Relaxed surfaces of Zn4HgTeSe4 (I-4m2)

Miller indices refer to the conventional cell with roughly a = 4.1 Å, c = 29.2 Å. A slab's termination, or an adsorbate's site, needn't be the most stable one. Unless it was free, the lattice is the bulk crystal's, which may come from another functional.

A (1 1 10) slab (5 Hg, 20 Se, 5 Te and 20 Zn atoms), relaxed in r2SCAN+rVV10:
50
Lattice="5.8162 0 0 0 20.6265 0 0 0 22.795" pbc="T T F"
Te 1.39 12.599 6.937
Se 1.646 20.563 6.911
Se 1.386 8.284 7.159
Se 1.508 16.605 7.24
Se 1.275 4.425 7.253
Hg 2.543 2.231 7.696
Zn 2.424 10.369 7.669
Zn 2.706 14.623 7.814
Zn 2.686 18.6 7.794
Zn 2.549 6.335 7.893
Hg 0.225 0.17 9.109
Zn 0.034 8.282 9.187
Se 4.57 18.57 9.248
Te 4.438 10.477 9.264
Zn 0.175 12.607 9.262
Zn 0.167 16.554 9.27
Zn 0.093 4.293 9.377
Se 4.413 6.278 9.39
Se 4.505 14.577 9.389
Se 4.482 2.301 9.469
Se 1.546 16.495 11.326
Zn 3.023 2.242 11.434
Se 1.527 4.232 11.427
Zn 2.968 6.242 11.387
Te 1.466 8.389 11.398
Zn 2.968 10.536 11.408
Se 1.527 12.546 11.368
Zn 3.023 14.536 11.361
Hg 3.018 18.702 11.398
Se 1.546 0.283 11.469
Se 4.482 14.477 13.326
Se 4.505 2.201 13.406
Se 4.413 10.5 13.405
Zn 0.093 12.485 13.418
Zn 0.167 0.224 13.525
Zn 0.175 4.171 13.533
Te 4.438 6.301 13.531
Se 4.57 18.835 13.547
Zn 0.034 8.497 13.608
Hg 0.225 16.608 13.686
Zn 2.549 10.444 14.902
Zn 2.706 2.156 14.981
Zn 2.686 18.805 15.001
Zn 2.424 6.409 15.126
Hg 2.543 14.547 15.099
Se 1.275 12.353 15.542
Se 1.508 0.173 15.555
Se 1.386 8.495 15.636
Te 1.39 4.179 15.858
Se 1.646 16.842 15.884

A (100) slab (5 Hg, 20 Se, 5 Te and 20 Zn atoms), relaxed in r2SCAN+rVV10:
50
Lattice="4.1127 0 0 0 29.2592 0 0 0 22.4854" pbc="T T F"
Te 2.056 7.368 6.814
Se 2.056 12.924 6.801
Se 2.056 1.771 7.026
Se 2.056 24.946 7.025
Se 2.056 18.923 7.082
Zn 0 11.922 7.559
Zn 0 23.835 7.558
Hg 0 0.367 7.69
Zn 0 6.133 7.678
Zn 0 17.854 7.694
Zn 2.056 8.78 9.016
Hg 2.056 14.356 8.999
Zn 2.056 2.952 9.139
Zn 2.056 26.147 9.142
Se 0 4.333 9.247
Se 0 10.163 9.184
Se 0 16.042 9.244
Zn 2.056 20.2 9.153
Te 0 21.819 9.153
Se 0 27.516 9.179
Se 2.056 1.635 11.243
Zn 0 5.741 11.243
Te 2.056 7.34 11.243
Zn 0 11.508 11.243
Se 2.056 12.863 11.243
Zn 0 17.445 11.243
Se 2.056 18.855 11.243
Zn 0 23.406 11.243
Se 2.056 24.814 11.243
Hg 0 29.202 11.243
Se 0 4.333 13.238
Se 0 16.042 13.241
Zn 2.056 2.952 13.346
Se 0 10.163 13.301
Zn 2.056 20.2 13.332
Te 0 21.819 13.332
Zn 2.056 26.147 13.344
Se 0 27.516 13.306
Zn 2.056 8.78 13.469
Hg 2.056 14.356 13.487
Hg 0 0.367 14.795
Zn 0 6.133 14.807
Zn 0 17.854 14.791
Zn 0 11.922 14.927
Zn 0 23.835 14.927
Se 2.056 18.923 15.403
Se 2.056 1.771 15.459
Se 2.056 24.946 15.46
Te 2.056 7.368 15.672
Se 2.056 12.924 15.684

A (101) slab (3 Hg, 12 Se, 3 Te and 12 Zn atoms), relaxed in r2SCAN+rVV10 with the first 10 atoms held:
30
Lattice="4.1127 0 0 -2.0563 14.7734 0 0 0 25.8707" pbc="T T F"
Hg 2.056 14.201 11.203
Se 2.056 1.076 11.434
Zn 0 5.099 12
Te 2.056 6.671 12.221
Zn 0 10.942 12.821
Se 2.056 12.266 13.007
Zn 2.056 2.114 13.657
Se 0 3.461 13.846
Zn 2.056 7.957 14.478
Se 0 9.309 14.668
Se 2.056 1.841 7.285
Hg 0 0.41 7.772
Te 2.056 7.369 7.81
Zn 0 6.031 8.507
Se 2.056 12.749 8.688
Zn 0 11.709 9.351
Zn 2.056 2.688 9.575
Se 0 4.03 9.81
Zn 2.056 8.375 10.229
Se 0 9.748 10.621
Se 2.056 0.351 15.306
Hg 2.056 13.431 15.61
Zn 0 4.486 16.147
Te 2.056 6.065 16.302
Zn 0 10.402 16.985
Zn 2.056 1.901 17.127
Se 2.056 11.667 17.388
Se 0 2.843 17.925
Zn 2.056 7.826 18.201
Se 0 8.8 18.872

A (118) slab (10 Hg, 40 Se, 10 Te and 40 Zn atoms), relaxed in r2SCAN+rVV10 with the first 34 atoms held:
100
Lattice="11.6324 0 0 2.9081 18.6906 0 0 0 25.6412" pbc="T T F"
Se 4.362 2.509 10.983
Se 10.178 2.509 10.983
Zn 5.816 0.54 11.274
Zn 11.632 0.54 11.274
Se 7.27 17.279 11.581
Se 13.086 17.279 11.581
Hg 2.908 15.071 11.682
Hg 8.724 15.071 11.682
Se 7.27 12.863 11.784
Se 13.086 12.863 11.784
Zn 2.908 10.911 12.091
Zn 8.724 10.911 12.091
Se 1.454 8.941 12.382
Se 7.27 8.941 12.382
Zn 2.908 6.968 12.67
Zn 8.724 6.968 12.67
Te 1.454 4.821 12.821
Te 7.27 4.821 12.821
Zn 2.908 2.673 12.971
Zn 8.724 2.673 12.971
Se 1.454 0.7 13.259
Se 7.27 0.7 13.259
Zn 5.816 17.42 13.551
Zn 11.632 17.42 13.551
Se 4.362 15.469 13.857
Se 10.178 15.469 13.857
Hg 5.816 13.261 13.959
Hg 11.632 13.261 13.959
Se 4.362 11.053 14.061
Se 10.178 11.053 14.061
Zn 5.816 9.101 14.367
Zn 11.632 9.101 14.367
Se 4.362 7.132 14.658
Se 10.178 7.132 14.658
Se 7.484 16.379 6.814
Se 13.027 16.332 7.18
Se 7.189 12.425 7.767
Se 13.023 12.476 7.772
Te 12.926 8.528 7.941
Zn 8.338 14.498 7.92
Te 7.126 8.481 7.958
Hg 3.034 17.902 8.046
Zn 2.574 14.47 8.231
Se 7.132 4.276 8.625
Se 1.255 4.363 8.558
Zn 2.621 10.621 8.602
Zn 8.417 10.596 8.621
Zn 2.374 6.448 8.924
Zn 8.183 6.384 8.944
Se 6.99 0.426 9.133
Hg 6.814 16.961 9.09
Hg 11.482 17.071 9.377
Se 1.729 0.363 9.506
Zn 8.251 2.385 9.536
Zn 2.526 2.639 9.452
Se 10.203 14.696 9.501
Se 4.507 14.871 9.546
Zn 5.814 12.813 9.748
Zn 11.653 12.744 9.768
Se 10.239 10.742 10.176
Se 4.423 10.772 10.155
Zn 5.921 8.803 10.262
Zn 11.747 8.785 10.27
Te 4.363 6.682 10.526
Te 10.182 6.682 10.533
Zn 5.801 4.504 10.648
Zn 11.606 4.51 10.656
Zn 5.787 5.127 14.984
Zn 11.62 5.141 14.994
Te 4.369 2.947 15.106
Te 10.176 2.971 15.118
Zn 5.925 0.832 15.373
Zn 11.742 0.86 15.376
Se 7.339 17.551 15.461
Se 13.14 17.596 15.49
Zn 8.717 15.503 15.891
Zn 2.934 15.601 15.874
Zn 2.437 7.253 16.107
Se 7.541 9.283 16.139
Se 7.411 13.451 16.1
Se 13.117 13.641 16.135
Zn 8.341 7.006 16.188
Hg 2.754 11.261 16.26
Se 12.807 9.212 16.508
Hg 9.719 11.361 16.554
Zn 8.182 3.199 16.716
Zn 2.375 3.25 16.697
Se 1.321 5.357 17.017
Zn 5.53 17.732 17.02
Zn 11.323 17.71 17.039
Se 7.066 5.285 17.082
Zn 5.479 13.873 17.412
Hg 5.937 10.44 17.594
Te 1.32 1.148 17.685
Te 7.101 1.123 17.699
Zn 11.252 13.816 17.717
Se 4.31 15.876 17.868
Se 10.086 15.881 17.875
Se 4.296 12.01 18.459
Se 10.408 11.932 18.827

A (118) slab (10 Hg, 40 Se, 10 Te and 40 Zn atoms), relaxed in r2SCAN+rVV10 with the first 36 atoms held:
100
Lattice="11.6324 0 0 2.9081 18.6906 0 0 0 25.6412" pbc="T T F"
Zn 5.816 4.483 10.797
Zn 11.632 4.483 10.797
Se 4.362 2.509 11.085
Se 10.178 2.509 11.085
Zn 5.816 0.54 11.376
Zn 11.632 0.54 11.376
Se 7.27 17.279 11.682
Se 13.086 17.279 11.682
Hg 2.908 15.071 11.784
Hg 8.724 15.071 11.784
Se 7.27 12.863 11.886
Se 13.086 12.863 11.886
Zn 2.908 10.911 12.193
Zn 8.724 10.911 12.193
Se 1.454 8.941 12.484
Se 7.27 8.941 12.484
Zn 2.908 6.968 12.772
Zn 8.724 6.968 12.772
Te 1.454 4.821 12.923
Te 7.27 4.821 12.923
Zn 2.908 2.673 13.073
Zn 8.724 2.673 13.073
Se 1.454 0.7 13.361
Se 7.27 0.7 13.361
Zn 5.816 17.42 13.653
Zn 11.632 17.42 13.653
Se 4.362 15.469 13.959
Se 10.178 15.469 13.959
Hg 5.816 13.261 14.061
Hg 11.632 13.261 14.061
Se 4.362 11.053 14.163
Se 10.178 11.053 14.163
Zn 5.816 9.101 14.469
Zn 11.632 9.101 14.469
Se 4.362 7.132 14.76
Se 10.178 7.132 14.76
Se 10.085 2.469 6.897
Hg 10.532 0.103 7.206
Se 13.016 16.308 7.155
Se 7.186 16.355 7.198
Se 7.188 12.447 7.844
Se 13.052 12.531 7.858
Te 7.108 8.515 8.044
Te 12.934 8.509 8.053
Hg 8.782 17.968 8.086
Zn 8.299 14.481 8.234
Zn 2.603 14.551 8.257
Se 1.313 4.338 8.73
Se 7.094 4.313 8.749
Zn 2.606 10.618 8.662
Zn 8.437 10.591 8.686
Zn 8.907 2.718 8.917
Zn 8.159 6.401 9.021
Zn 2.399 6.423 9.059
Se 1.251 0.437 9.261
Hg 11.812 16.908 9.419
Se 7.42 0.54 9.499
Hg 5.753 17.112 9.46
Zn 2.454 2.477 9.612
Se 10.23 14.711 9.628
Se 4.493 14.734 9.671
Zn 5.853 12.682 9.866
Zn 11.674 12.709 9.857
Se 4.401 10.741 10.233
Se 10.236 10.743 10.247
Zn 5.923 8.782 10.37
Zn 11.738 8.756 10.378
Te 10.172 6.661 10.62
Te 4.385 6.677 10.652
Zn 11.623 5.138 15.1
Zn 5.808 5.159 15.091
Te 4.364 2.976 15.209
Te 10.187 2.953 15.214
Zn 5.918 0.886 15.462
Zn 11.746 0.85 15.476
Se 7.323 17.601 15.599
Se 13.134 17.558 15.605
Hg 8.225 11.173 15.924
Zn 8.744 15.632 15.941
Zn 2.97 15.543 15.971
Se 13.356 13.414 16.124
Zn 2.444 7.191 16.219
Zn 8.28 7.215 16.204
Se 7.389 13.636 16.241
Se 12.853 9.188 16.579
Se 6.951 9.126 16.652
Zn 2.37 3.219 16.809
Zn 8.205 3.284 16.799
Hg 3.252 10.737 16.839
Se 1.309 5.316 17.139
Se 7.124 5.359 17.138
Zn 11.718 14.594 17.119
Zn 11.33 17.863 17.15
Zn 5.502 17.685 17.158
Zn 5.339 13.666 17.623
Te 1.303 1.111 17.794
Te 7.084 1.212 17.803
Se 4.318 15.795 17.966
Se 10.12 15.929 17.993
Se 4.775 11.648 18.575

A (211) slab (6 Hg, 24 Se, 6 Te and 24 Zn atoms), relaxed in r2SCAN+rVV10 with the first 26 atoms held:
60
Lattice="9.1962 0 0 2.7589 14.6585 0 0 0 26.8545" pbc="T T F"
Se 9.196 10.536 11.179
Zn 4.598 9.173 11.265
Se 9.196 4.642 11.55
Zn 4.598 3.284 11.635
Se 2.759 13.285 11.928
Zn 7.357 11.951 12.012
Te 2.759 7.647 12.282
Zn 7.357 6.062 12.382
Se 2.759 2.008 12.637
Hg 7.357 0.346 12.741
Se 5.518 10.651 13.015
Zn 10.116 9.288 13.101
Se 5.518 4.758 13.385
Zn 0.92 3.4 13.471
Zn 3.678 12.066 13.847
Se 8.277 13.401 13.764
Te 8.277 7.762 14.118
Zn 3.678 6.178 14.218
Se 8.277 2.123 14.472
Hg 3.678 0.462 14.577
Zn 6.437 9.404 14.936
Se 11.035 10.766 14.851
Se 1.839 4.873 15.221
Zn 6.437 3.515 15.306
Se 4.598 13.516 15.599
Zn 9.196 12.182 15.683
Se 4.595 1.51 6.835
Se 10.071 12.714 8.086
Hg 11.575 14.609 8.293
Zn 3.462 2.728 8.385
Te 9.978 7.161 8.356
Hg 7.901 14.408 8.537
Zn 2.485 8.853 8.795
Se 0.972 1.888 8.988
Se 3.844 10.553 9.388
Se 3.774 4.589 9.764
Zn 8.478 8.563 9.981
Se 6.391 12.912 10.019
Zn 11.059 11.812 10.146
Te 6.295 7.373 10.325
Zn 8.381 2.745 10.355
Zn 1.854 5.876 10.439
Se 6.303 1.713 10.721
Hg 2.12 0.085 10.946
Te 4.599 7.853 16.037
Hg 8.806 0.188 16.051
Zn 9.114 6.361 16.142
Se 4.841 1.976 16.418
Zn 3.347 3.735 16.696
Se 7.474 10.729 16.718
Zn 2.576 9.396 16.785
Zn 5.402 11.747 17.017
Se 7.561 4.775 17.114
Zn 5.575 5.938 17.472
Se 9.746 13.766 17.548
Te 9.827 8.132 18.035
Zn 11.384 12.295 18.063
Zn 2.393 6.49 18.432
Se 3.797 10.786 18.528
Se 3.894 4.826 18.828
